Relaxed surfaces of Ba3Nb16O23 (Cmmm)

Miller indices refer to the conventional cell with roughly a = 12.6 Å, b = 21.1 Å, c = 4.2 Å. A slab's termination, or an adsorbate's site, needn't be the most stable one. Unless it was free, the lattice is the bulk crystal's, which may come from another functional.

A (010) slab (3 Ba, 16 Nb and 23 O atoms), relaxed in r2SCAN:
42
Lattice="4.1671 0 0 0 12.492 0 0 0 24.2382" pbc="T T F"
O 0 4.134 7.923
O 2.084 6.246 7.935
O 0 8.358 7.923
O 2.084 2.061 7.962
Nb 2.084 4.114 8.029
Nb 2.084 8.378 8.029
O 2.084 10.431 7.962
Ba 0 0 8.092
O 2.084 0 9.939
Nb 2.084 6.246 9.95
Nb 2.084 2.134 9.988
Nb 0 4.117 9.969
Nb 0 8.375 9.969
Nb 2.084 10.358 9.988
O 0 2.015 10.053
O 0 6.246 10.075
O 0 10.477 10.053
Ba 0 0 12.119
O 2.084 2.021 12.119
Nb 2.084 4.118 12.119
O 0 4.176 12.119
O 2.084 6.246 12.119
O 0 8.316 12.119
Nb 2.084 8.374 12.119
O 2.084 10.471 12.119
O 0 2.015 14.185
Nb 2.084 2.134 14.25
O 0 6.246 14.163
Nb 2.084 10.358 14.25
O 0 10.477 14.185
O 2.084 0 14.3
Nb 0 4.117 14.269
Nb 2.084 6.246 14.288
Nb 0 8.375 14.269
Ba 0 0 16.146
Nb 2.084 4.114 16.209
Nb 2.084 8.378 16.209
O 2.084 2.061 16.276
O 0 4.134 16.315
O 2.084 6.246 16.303
O 0 8.358 16.315
O 2.084 10.431 16.276

A (001) slab (9 Ba, 48 Nb and 69 O atoms), relaxed in r2SCAN with the first 42 atoms held:
126
Lattice="12.2022 0 0 -5.8079 10.7314 0 0 0 26.2178" pbc="T T F"
O 7.542 0.355 12.067
Nb 2.9 0.73 12.067
O 10.343 1.108 12.067
Nb 5.647 1.481 12.067
O 1.02 1.712 12.067
Nb -0.739 2.898 12.067
O 6.822 3.206 12.067
Nb 2.094 3.513 12.067
O 9.672 3.929 12.067
Nb 5.018 4.281 12.067
Nb 7.779 5.06 12.067
O 3.197 5.366 12.067
Nb -1.385 5.671 12.067
Nb 1.377 6.45 12.067
O -3.278 6.802 12.067
Nb 4.301 7.218 12.067
O -0.427 7.525 12.067
Nb 7.133 7.833 12.067
O 5.374 9.019 12.067
Nb 0.747 9.25 12.067
O -3.948 9.623 12.067
Nb 3.494 10.001 12.067
O -1.148 10.376 12.067
Ba 0 0 14.151
O 2.821 0.668 14.151
O 5.769 1.509 14.151
Ba 8.582 2.157 14.151
Nb 3.936 2.438 14.151
O -0.755 2.799 14.151
O 2.136 3.584 14.151
O 4.935 4.33 14.151
Nb 0.271 4.622 14.151
O 7.813 4.94 14.151
O -1.418 5.791 14.151
Nb 6.124 6.11 14.151
O 1.459 6.401 14.151
O 4.259 7.147 14.151
O 7.149 7.933 14.151
Nb 2.459 8.294 14.151
Ba -2.188 8.574 14.151
O 0.626 9.222 14.151
O 3.574 10.063 14.151
O 3.197 5.366 7.426
O 6.711 3.272 7.508
O -0.317 7.46 7.508
O 7.506 0.238 7.648
O 9.758 4.017 7.648
O -3.364 6.715 7.648
O -1.112 10.493 7.648
O 1.054 1.77 7.651
O 5.34 8.962 7.651
Nb 2.108 3.538 7.924
Nb 4.961 4.315 7.935
Nb 1.433 6.417 7.935
Nb 4.286 7.193 7.924
Nb 2.883 0.731 7.956
Nb 5.643 1.539 7.962
Nb -0.729 2.884 7.956
Nb 7.727 5.037 7.962
Nb -1.333 5.695 7.962
Nb 7.124 7.847 7.956
Nb 0.752 9.193 7.962
Nb 3.511 10 7.956
O 10.357 1.1 8.065
O -3.963 9.632 8.065
Ba 0 0 9.927
O 2.821 0.67 9.939
O 5.824 1.527 9.923
Nb 3.933 2.452 9.901
O -0.753 2.8 9.939
O 2.137 3.587 9.947
Nb 0.284 4.626 9.901
O 7.823 4.882 9.923
O -1.429 5.849 9.923
Nb 6.11 6.105 9.901
O 4.257 7.144 9.947
O 7.147 7.932 9.939
Nb 2.461 8.279 9.901
O 0.57 9.204 9.923
O 3.574 10.061 9.939
Ba 8.628 2.129 9.996
O 4.913 4.343 9.952
O 1.482 6.388 9.952
Ba -2.234 8.602 9.996
O 7.541 0.38 16.247
O 1.022 1.715 16.218
O 6.799 3.22 16.181
O 9.649 3.919 16.247
O 3.197 5.366 16.179
O -3.255 6.813 16.247
O -0.404 7.512 16.181
O 5.373 9.017 16.218
O -1.146 10.351 16.247
Nb 2.914 0.731 16.323
O 10.353 1.102 16.345
Nb 5.632 1.477 16.293
Nb -0.743 2.911 16.323
Nb 2.092 3.511 16.334
Nb 5.002 4.29 16.32
Nb 7.776 5.075 16.293
Nb -1.382 5.656 16.293
Nb 1.393 6.441 16.32
Nb 4.302 7.221 16.334
Nb 7.138 7.821 16.323
Nb 0.762 9.254 16.293
O -3.958 9.629 16.345
Nb 3.481 10 16.323
Ba 0 0 18.176
Ba 8.464 2.227 18.224
Nb 3.926 2.478 18.23
Nb 0.31 4.632 18.23
Nb 6.084 6.1 18.23
Nb 2.469 8.254 18.23
Ba -2.07 8.504 18.224
O 2.863 0.702 18.314
O 5.741 1.595 18.261
O -0.746 2.852 18.314
O 4.949 4.322 18.325
O 7.724 4.923 18.261
O -1.329 5.808 18.261
O 1.446 6.409 18.325
O 7.14 7.879 18.314
O 0.653 9.136 18.261
O 3.531 10.03 18.314
O 2.117 3.552 18.353
O 4.278 7.179 18.353

A (100) slab (6 Ba, 32 Nb and 46 O atoms), relaxed in r2SCAN with the first 27 atoms held:
84
Lattice="4.1671 0 0 0 20.9648 0 0 0 26.2987" pbc="T T F"
O 2.084 0 12.153
O 0 2.023 12.153
Nb 2.084 2.119 12.153
O 2.084 4.219 12.153
Ba 0 6.268 12.153
O 2.084 8.318 12.153
Ba 0 10.482 12.153
O 2.084 12.647 12.153
Ba 0 14.697 12.153
O 2.084 16.746 12.153
Nb 2.084 18.846 12.153
O 0 18.941 12.153
O 0 4.183 14.15
O 2.084 10.482 14.146
O 0 16.782 14.15
O 0 0 14.227
Nb 2.084 4.093 14.236
O 2.084 6.298 14.233
O 0 8.401 14.17
O 0 12.564 14.17
O 2.084 14.667 14.233
Nb 2.084 16.872 14.236
Nb 2.084 0 14.309
Nb 0 2.133 14.29
Nb 2.084 8.364 14.264
Nb 2.084 12.601 14.264
Nb 0 18.832 14.29
O 0 6.463 7.585
O 0 10.482 7.58
O 0 14.502 7.585
O 2.084 0 7.962
O 0 2.108 7.951
Nb 2.084 2.149 8.05
O 2.084 4.225 8.014
Nb 2.084 6.437 8.007
Nb 2.084 14.528 8.007
O 2.084 16.739 8.014
Nb 2.084 18.816 8.05
O 0 18.857 7.951
Nb 0 8.426 8.097
Nb 2.084 10.482 8.063
Nb 0 12.539 8.097
Nb 2.084 0 9.963
Nb 0 2.121 9.993
Nb 2.084 4.064 10.04
O 2.084 6.277 9.974
Nb 2.084 8.365 9.986
Nb 2.084 12.6 9.986
O 2.084 14.688 9.974
Nb 2.084 16.9 10.04
Nb 0 18.844 9.993
O 0 0 10.102
O 0 8.395 10.119
O 2.084 10.482 10.096
O 0 12.569 10.119
O 0 4.182 10.17
O 0 16.783 10.17
Nb 2.084 2.121 16.308
O 2.084 4.201 16.333
Nb 0 8.359 16.324
O 0 10.482 16.255
Nb 2.084 10.482 16.311
Nb 0 12.605 16.324
O 2.084 16.763 16.333
Nb 2.084 18.844 16.308
O 2.084 0 16.428
O 0 2.076 16.394
O 0 6.294 16.371
Nb 2.084 6.427 16.36
Nb 2.084 14.538 16.36
O 0 14.671 16.371
O 0 18.889 16.394
Ba 0 4.25 18.213
Ba 0 16.714 18.213
Ba 0 0 18.254
Nb 2.084 8.342 18.311
O 2.084 10.482 18.327
Nb 2.084 12.622 18.311
O 2.084 2.178 18.362
O 2.084 6.326 18.423
O 0 8.408 18.403
O 0 12.557 18.403
O 2.084 14.639 18.423
O 2.084 18.787 18.362

A (110) slab (3 Ba, 16 Nb and 23 O atoms), relaxed in r2SCAN with the first 17 atoms held:
42
Lattice="4.1671 0 0 0 12.2022 0 0 0 27.2415" pbc="T T F"
O 0 4.259 11.839
Nb 2.084 4.301 11.769
O 2.084 8.925 12.184
Nb 2.084 1.377 12.536
O 0 1.459 12.585
Nb 0 6.124 12.877
O 0 10.784 13.195
Nb 2.084 10.817 13.315
O 2.084 3.197 13.621
Nb 2.084 7.779 13.927
O 0 7.813 14.047
Nb 0 0.271 14.365
O 0 4.935 14.656
Nb 2.084 5.018 14.705
O 2.084 9.672 15.057
O 0 2.136 15.402
Nb 2.084 2.094 15.473
O 2.084 1.785 7.968
Ba 0 6.574 8.563
Nb 2.084 3.437 8.969
O 0 3.682 8.955
O 2.084 8.167 9.346
Nb 2.084 0.821 9.649
O 0 0.604 9.732
O 2.084 5.408 9.966
Ba 0 9.992 10.578
Nb 0 2.469 10.689
O 0 7.173 11.067
Nb 2.084 7.126 11.18
O 2.084 11.757 11.43
O 2.084 6.804 15.792
O 0 11.399 16.161
Nb 2.084 11.36 16.384
Nb 0 3.894 16.562
Ba 0 8.556 16.733
O 2.084 0.95 17.191
O 0 5.749 17.527
Nb 2.084 5.506 17.613
O 2.084 10.008 17.641
Nb 2.084 2.892 18.248
O 0 2.759 18.26
O 2.084 4.546 19.271

A (111) slab (9 Ba, 48 Nb and 69 O atoms), relaxed in r2SCAN with the first 51 atoms held:
126
Lattice="12.2022 0 0 5.8079 11.512 0 0 0 28.5342" pbc="T T F"
O 12.957 2.609 12.094
Nb 8.267 2.272 12.225
Nb 5.069 8.056 12.214
Ba 3.62 2.011 12.326
O 12.63 7.769 12.325
Nb 7.901 7.483 12.437
O 6.434 1.407 12.561
O 15.48 7.095 12.587
Nb 10.825 6.767 12.714
O 9.382 0.623 12.865
Nb 13.587 6.041 12.996
Ba 0 0 13.107
O 9.005 5.756 13.107
Nb 4.423 5.471 13.218
O 8.628 10.889 13.349
Nb 7.185 4.745 13.5
O 2.53 4.417 13.627
O 11.576 10.105 13.653
Nb 10.109 4.029 13.777
O 5.381 3.743 13.889
Ba 14.39 9.501 13.888
Nb 12.941 3.456 14
Nb 9.744 9.24 13.989
O 5.053 8.903 14.12
O 11.182 2.35 14.429
O 7.943 8.171 14.404
Nb 6.555 2.135 14.513
O 1.859 1.787 14.648
O 10.743 7.476 14.674
Nb 9.302 1.435 14.785
Nb 6.079 7.204 14.78
O 4.66 1.085 14.921
O 13.621 6.907 14.895
O 7.542 0.423 15.178
O 4.389 6.113 15.203
Nb 2.9 0.074 15.313
Nb 11.932 5.817 15.319
O 7.267 5.545 15.424
O 16.151 11.233 15.45
Nb 11.455 10.885 15.585
O 10.067 4.849 15.694
O 6.828 10.67 15.669
O 12.957 4.117 15.978
Nb 8.267 3.781 16.109
Nb 5.069 9.565 16.098
Ba 3.62 3.519 16.211
O 12.629 9.278 16.21
Nb 7.901 8.991 16.321
O 6.434 2.915 16.445
O 15.48 8.604 16.472
Nb 10.825 8.276 16.599
O 6.612 6.693 7.446
O 12.425 5.383 7.972
O 3.296 5.149 8.437
Nb 5.009 6.263 8.452
O 9.031 4.021 8.61
Nb 7.837 5.777 8.658
Nb 10.777 5.13 8.931
Nb 13.586 4.399 9.203
Ba 6.06 9.884 9.372
Nb 4.508 3.86 9.466
O 8.593 9.319 9.533
O 5.64 2.118 9.576
O 2.604 2.78 9.692
Nb 7.337 3.274 9.657
O 11.557 8.589 9.815
Nb 10.104 2.642 9.898
O 11.112 0.852 10.082
Nb 9.766 7.823 10.066
Ba 14.183 7.962 10.103
Nb 12.963 2.002 10.21
O 4.986 7.341 10.158
O 7.932 6.683 10.475
Nb 6.586 0.684 10.73
O 1.673 0.223 10.752
Nb 6.119 5.646 10.848
O 10.754 5.99 10.758
Nb 9.261 0.054 10.932
O 13.66 5.402 10.945
O 13.366 10.408 11.069
O 10.514 11.152 11.122
O 4.42 4.495 11.336
O 16.13 9.763 11.328
Nb 11.899 4.317 11.372
Nb 8.748 10.09 11.399
O 7.284 4.025 11.557
Nb 11.425 9.383 11.685
O 10.076 3.33 11.821
O 6.82 9.142 11.767
O 9.365 2.167 16.724
O 9.002 7.271 16.92
Nb 13.569 7.551 16.941
Ba 12.072 1.405 17.031
Nb 4.434 7.015 17.104
O 2.74 0.867 17.266
Nb 7.196 6.315 17.395
O 5.74 0.154 17.545
O 14.744 5.932 17.511
O 5.374 5.244 17.73
Nb 10.155 5.644 17.68
O 17.291 10.326 17.948
Nb 9.723 10.612 17.906
Ba 14.546 10.85 17.949
Nb 12.927 4.989 17.967
O 11.115 3.858 18.237
O 7.937 9.691 18.253
Nb 6.568 3.712 18.436
Nb 6.103 8.685 18.534
O 10.741 9 18.523
O 2.182 3.319 18.602
O 13.519 8.402 18.729
Nb 9.454 2.79 18.886
O 7.518 1.935 19.007
O 4.461 7.64 19.02
O 10.272 1.178 19.13
Nb 2.942 1.612 19.096
Nb 11.88 7.282 19.115
Nb 5.534 1.223 19.187
O 7.23 7.096 19.297
O 10.047 6.353 19.547
O 13.027 5.757 19.776
Nb 8.136 5.381 19.874
Ba 3.622 5.416 19.992
O 6.371 4.554 20.25
O 9.264 3.805 20.434
O 4.184 1.649 20.548

A (201) slab (9 Ba, 48 Nb and 69 O atoms), relaxed in r2SCAN with the first 49 atoms held:
126
Lattice="12.8941 0 0 -4.1495 12.2082 0 0 0 27.4263" pbc="T T F"
O 11.808 2.201 11.98
O 8.476 4.587 11.98
Nb 6.768 5.81 11.98
O 5.046 7.044 11.98
Nb 3.323 8.278 11.98
O 1.616 9.501 11.98
O -1.716 11.888 11.98
Nb 5.071 3.417 12.527
Nb 1.603 5.901 12.527
O 6.806 2.318 12.605
O 3.368 4.701 12.562
O 0.004 7.19 12.605
O 9.459 9.632 12.593
O 6.075 12.056 12.593
O 1.639 2.288 13.086
O 11.173 4.784 13.134
Nb 9.382 6.069 13.136
Nb 2.727 10.836 13.136
O 0.934 12.118 13.134
Nb 3.418 1.135 13.152
Nb -0.026 3.602 13.152
Nb 6.09 8.502 13.177
Ba 0 0 13.713
Ba 9.468 2.454 13.713
O 6.017 4.926 13.713
O 2.727 7.282 13.713
Ba -0.723 9.754 13.713
Nb 2.655 3.706 14.25
O 7.811 0.09 14.292
Nb 6.017 1.372 14.29
Nb -0.637 6.139 14.29
O -2.428 7.424 14.292
Nb 8.77 8.607 14.274
O 7.106 9.92 14.34
Nb 5.326 11.073 14.274
O 2.669 0.153 14.833
O -0.715 2.576 14.833
O 8.74 5.019 14.821
O 1.939 9.89 14.821
Nb 7.142 6.307 14.899
O 5.377 7.507 14.864
Nb 3.673 8.792 14.899
O 10.461 0.32 15.446
O 7.129 2.707 15.446
Nb 5.422 3.93 15.446
O 3.699 5.164 15.446
Nb 1.976 6.398 15.446
O 0.269 7.621 15.446
O -3.063 10.008 15.446
O 6.696 9.355 7.912
O 5.4 3.914 8.018
O 1.985 6.363 8.071
O 9.71 7.478 8.102
O 3.954 11.594 8.1
Nb 7.895 7.902 8.611
Nb 4.924 10.007 8.619
O 0.125 3.941 8.937
Nb 6.344 5.257 9.045
O 4.734 6.608 9.096
Nb 2.951 7.754 9.067
O 8.101 4.276 9.202
O 1.442 9.08 9.218
Nb 1.205 5.388 9.48
Nb 4.834 3.055 9.639
Nb 8.326 0.43 9.71
O 6.48 1.731 9.741
O 2.973 4.162 9.726
O -0.441 6.716 9.726
Nb -2.273 8.036 9.714
Nb 7.423 10.343 9.724
Ba 10.715 4.472 10.106
O 7.34 6.825 10.233
O 4.104 9.142 10.249
Ba 0.813 11.554 10.296
Ba 1.342 2.079 10.358
O 9.287 2.062 10.614
O -1.037 9.478 10.616
O 8.525 11.921 10.552
Nb 4.05 5.612 10.742
Nb 7.38 3.283 10.756
Nb 0.747 8.037 10.76
Nb 10.772 0.687 10.896
Nb -2.815 10.436 10.904
O 10.071 6.907 11.285
Nb 8.456 8.211 11.35
O 3.289 11.754 11.292
O 4.008 1.99 11.359
O 0.658 4.463 11.437
Nb 5.053 10.651 11.352
O 6.766 9.45 11.475
O 8.097 7.732 15.999
Nb 3.752 1.622 16.068
O 2.018 2.813 16.072
Nb 0.327 4.073 16.073
O 4.735 10.213 16.066
O 5.446 0.437 16.16
O -1.336 5.296 16.167
Nb 11.593 1.755 16.505
Nb -2.067 11.557 16.506
Nb 8.005 4.182 16.683
Nb 4.677 6.595 16.677
Nb 1.363 8.931 16.68
O -0.511 10.188 16.714
O 0.194 0.267 16.776
O 9.806 2.773 16.758
Ba 7.963 0.608 17.06
Ba 7.383 10.123 17.072
O 4.674 3.031 17.164
O 1.38 5.395 17.154
Ba -2.028 7.764 17.219
Nb 1.263 1.789 17.64
Nb 0.299 11.748 17.646
Nb 11.047 4.056 17.652
O 9.164 5.522 17.725
O 5.775 8.03 17.708
O 2.283 10.469 17.743
Nb 3.869 9.106 17.824
Nb 7.539 6.825 18.006
O 7.297 3.076 18.209
Nb 5.799 4.384 18.235
O 0.619 7.92 18.206
O 4.041 5.601 18.303
Nb 2.371 6.884 18.27
O 8.614 8.274 18.533
O 6.714 5.818 19.327
O 3.302 8.22 19.399

A (111) slab (9 Ba, 48 Nb and 69 O atoms), relaxed in r2SCAN with the first 50 atoms held:
126
Lattice="12.2022 0 0 5.8079 11.512 0 0 0 28.0088" pbc="T T F"
O 1.859 1.787 11.785
O 10.743 7.476 11.811
Nb 9.302 1.435 11.921
Nb 6.079 7.204 11.916
O 13.621 6.907 12.031
O 4.66 1.085 12.057
O 7.542 0.423 12.314
O 4.389 6.113 12.34
Nb 2.9 0.074 12.45
Nb 11.932 5.817 12.455
O 7.267 5.545 12.56
O 16.151 11.233 12.587
Nb 11.455 10.885 12.722
O 10.067 4.849 12.831
O 6.828 10.67 12.805
O 12.957 4.117 13.115
Nb 8.267 3.781 13.245
Nb 5.069 9.565 13.235
Ba 3.62 3.519 13.347
O 12.629 9.278 13.346
Nb 7.901 8.991 13.457
O 6.434 2.915 13.582
O 15.48 8.604 13.608
Nb 10.825 8.276 13.735
O 9.382 2.131 13.886
Nb 13.587 7.549 14.017
Ba 12.202 1.508 14.128
O 9.005 7.264 14.128
Nb 4.423 6.979 14.239
O 2.821 0.886 14.37
Nb 7.185 6.253 14.52
O 14.732 5.925 14.648
O 5.769 0.102 14.674
Nb 10.109 5.538 14.798
O 5.381 5.251 14.91
Ba 14.39 11.01 14.909
Nb 12.941 4.964 15.021
Nb 9.744 10.748 15.01
O 17.255 10.412 15.141
O 7.943 9.68 15.425
Nb 6.555 3.644 15.534
O 11.182 3.859 15.45
O 1.859 3.295 15.669
O 10.743 8.984 15.695
Nb 9.302 2.943 15.806
Nb 6.079 8.712 15.801
O 4.66 2.594 15.942
O 13.621 8.416 15.916
O 7.542 1.932 16.199
O 4.389 7.622 16.224
O 10.094 9.844 7.511
O 13.453 5.178 8.126
O 1.94 0.109 8.187
O 6.947 8.611 8.384
Nb 8.464 9.979 8.52
O 7.304 3.896 8.748
Nb 11.982 4.035 8.698
O 10.104 3.235 8.905
Nb 11.278 9.179 8.895
O 16.439 9.649 8.968
O 13.024 2.548 9.326
O 3.575 6.802 9.269
O 12.624 7.743 9.348
Nb 5.13 8.088 9.343
Ba 3.529 1.856 9.507
Nb 8.267 2.243 9.455
O 6.487 1.39 9.747
Nb 7.953 7.433 9.769
Nb 13.539 5.985 9.907
O 9.021 5.719 10.021
Nb 10.82 6.759 9.957
Ba 12.012 0.145 10.067
O 9.345 0.632 10.072
Nb 7.121 4.71 10.417
Nb 4.421 5.5 10.497
O 8.578 10.842 10.493
O 2.549 4.444 10.721
O 11.581 10.089 10.718
Nb 10.124 3.968 10.831
O 5.309 3.719 10.919
Ba 14.452 9.631 10.939
Nb 12.962 3.46 11.141
Nb 9.74 9.252 11.064
O 5.064 8.882 11.263
Nb 6.561 2.124 11.591
O 11.183 2.368 11.609
O 7.949 8.183 11.591
Nb 11.866 7.358 16.327
Nb 2.917 1.587 16.359
O 7.26 7.031 16.448
O 10.283 1.219 16.479
O 1.008 0.672 16.645
Nb 5.621 0.885 16.652
O 10.044 6.374 16.699
Ba 3.651 5.001 17.13
O 12.961 5.626 17.103
Nb 17.232 11.079 17.129
Nb 8.291 5.302 17.153
Nb 7.877 10.573 17.413
O 12.694 10.81 17.362
O 6.424 4.41 17.537
O 15.448 10.095 17.595
Nb 13.606 9.016 17.734
O 9.458 3.624 17.85
Ba 12.332 2.879 17.891
Nb 10.862 9.852 17.869
O 2.827 2.449 18.209
O 8.971 8.814 18.22
Nb 7.173 7.782 18.291
Nb 4.498 8.544 18.333
O 5.714 1.618 18.516
Nb 9.994 7.07 18.579
Ba 8.457 1.136 18.674
O 14.646 7.561 18.744
Nb 3.917 0.787 18.806
Nb 12.837 6.676 18.802
O 11.346 0.57 18.945
O 5.452 6.787 18.98
Nb 6.739 5.251 19.312
O 7.899 11.308 19.358
O 10.708 10.644 19.547
Nb 9.452 4.662 19.584
Nb 6.006 10.569 19.552
O 11.193 5.78 19.716
O 16.805 9.357 20.133
O 7.848 4.148 20.531

A (021) slab (9 Ba, 48 Nb and 69 O atoms), relaxed in r2SCAN with the first 50 atoms held:
126
Lattice="12.492 0 0 -6.246 11.2803 0 0 0 27.0395" pbc="T T F"
Ba 0 0 11.395
O 4.172 0 11.395
O 8.32 0 11.395
Nb 4.163 4.573 11.819
Nb 8.329 4.573 11.819
O -2.08 4.659 11.785
O 2.08 4.659 11.785
O 6.246 4.69 11.772
O 0 9.4 12.142
O -4.228 9.346 12.164
Nb -2.137 9.298 12.183
Nb 2.137 9.298 12.183
O 4.228 9.346 12.164
Nb 2.112 2.738 12.549
Nb 6.246 2.739 12.548
Nb 10.38 2.738 12.549
O 0 2.781 12.531
O -1.997 7.393 12.94
O 1.997 7.393 12.94
Ba 6.246 7.364 12.952
O 1.993 0.77 13.331
Nb 4.09 0.77 13.331
O 6.246 0.77 13.331
Nb 8.402 0.77 13.331
O 10.499 0.77 13.331
O 4.249 5.427 13.722
O 8.243 5.427 13.722
Ba 0 5.456 13.71
O 6.246 10.039 14.131
Nb -4.134 10.082 14.113
Nb 0 10.081 14.114
Nb 4.134 10.082 14.113
O 6.246 3.42 14.52
O 2.018 3.473 14.498
Nb 4.109 3.522 14.479
Nb 8.383 3.522 14.479
O 10.474 3.473 14.498
Nb -2.083 8.247 14.843
Nb 2.083 8.247 14.843
O 0 8.129 14.89
O -4.166 8.161 14.877
O 4.166 8.161 14.877
Ba 0 1.539 15.267
O 4.172 1.539 15.267
O 8.32 1.539 15.267
O 6.246 6.23 15.645
Nb 4.163 6.112 15.691
Nb 8.329 6.112 15.691
O -2.08 6.198 15.657
O 2.08 6.198 15.657
O 2.492 2.383 7.412
O 10 2.383 7.412
O 6.246 2.953 7.514
Nb 4.265 2.87 8.064
Nb 8.227 2.87 8.064
O 0 7.791 8.174
O -4.038 7.614 8.324
O 4.038 7.614 8.324
Nb -2.054 7.502 8.443
Nb 2.054 7.502 8.443
Nb 2.062 1.092 8.785
Nb 10.43 1.092 8.785
O 0 1.202 8.848
Nb 6.246 1.192 8.768
Ba 6.246 6.09 9.078
O -1.931 5.759 9.174
O 1.931 5.759 9.174
O 0 10.479 9.174
O -4.246 10.429 9.391
O 4.246 10.429 9.391
Nb -2.14 10.552 9.521
Nb 2.14 10.552 9.521
O 4.288 3.91 9.763
O 8.204 3.91 9.763
Ba 0 3.987 9.84
Nb -4.113 8.523 10.123
Nb 4.113 8.523 10.123
Nb 0 8.475 10.169
O 6.246 8.374 10.271
O 2.003 1.935 10.607
O 10.489 1.935 10.607
Nb 4.099 1.971 10.562
Nb 8.393 1.971 10.562
O 6.246 1.861 10.663
O 4.156 6.612 11.021
O 8.336 6.612 11.021
Nb -2.086 6.697 10.994
Nb 2.086 6.697 10.994
O 0 6.618 11.083
O -4.274 10.879 16.048
Nb -2.15 10.9 16.038
O 0 10.933 15.989
Nb 2.15 10.9 16.038
O 4.274 10.879 16.048
Nb -2.155 4.306 16.461
Nb 2.155 4.306 16.461
Nb 6.246 4.32 16.51
O 0 4.366 16.479
O -1.946 8.934 16.849
O 1.946 8.934 16.849
Ba 6.246 8.638 17.013
O 1.939 2.367 17.264
O 10.553 2.367 17.264
O 6.246 2.275 17.361
Ba 0 6.879 17.436
Nb 4.05 2.335 17.46
Nb 8.441 2.335 17.46
O 4.259 6.947 17.536
O 8.233 6.947 17.536
Nb 6.246 0.319 17.861
Nb 2.077 0.381 17.876
Nb 10.415 0.381 17.876
O 0 0.554 18.062
Nb 4.123 5.084 18.249
Nb 8.369 5.084 18.249
O -2.025 5.095 18.321
O 2.025 5.095 18.321
O 6.246 5.046 18.368
Nb -1.98 9.924 18.576
Nb 1.98 9.924 18.576
Ba 0 3.334 18.903
O 4.08 3.214 19.112
O 8.412 3.214 19.112
O 0 9.842 19.125
O -3.78 10.321 19.218
O 3.78 10.321 19.218
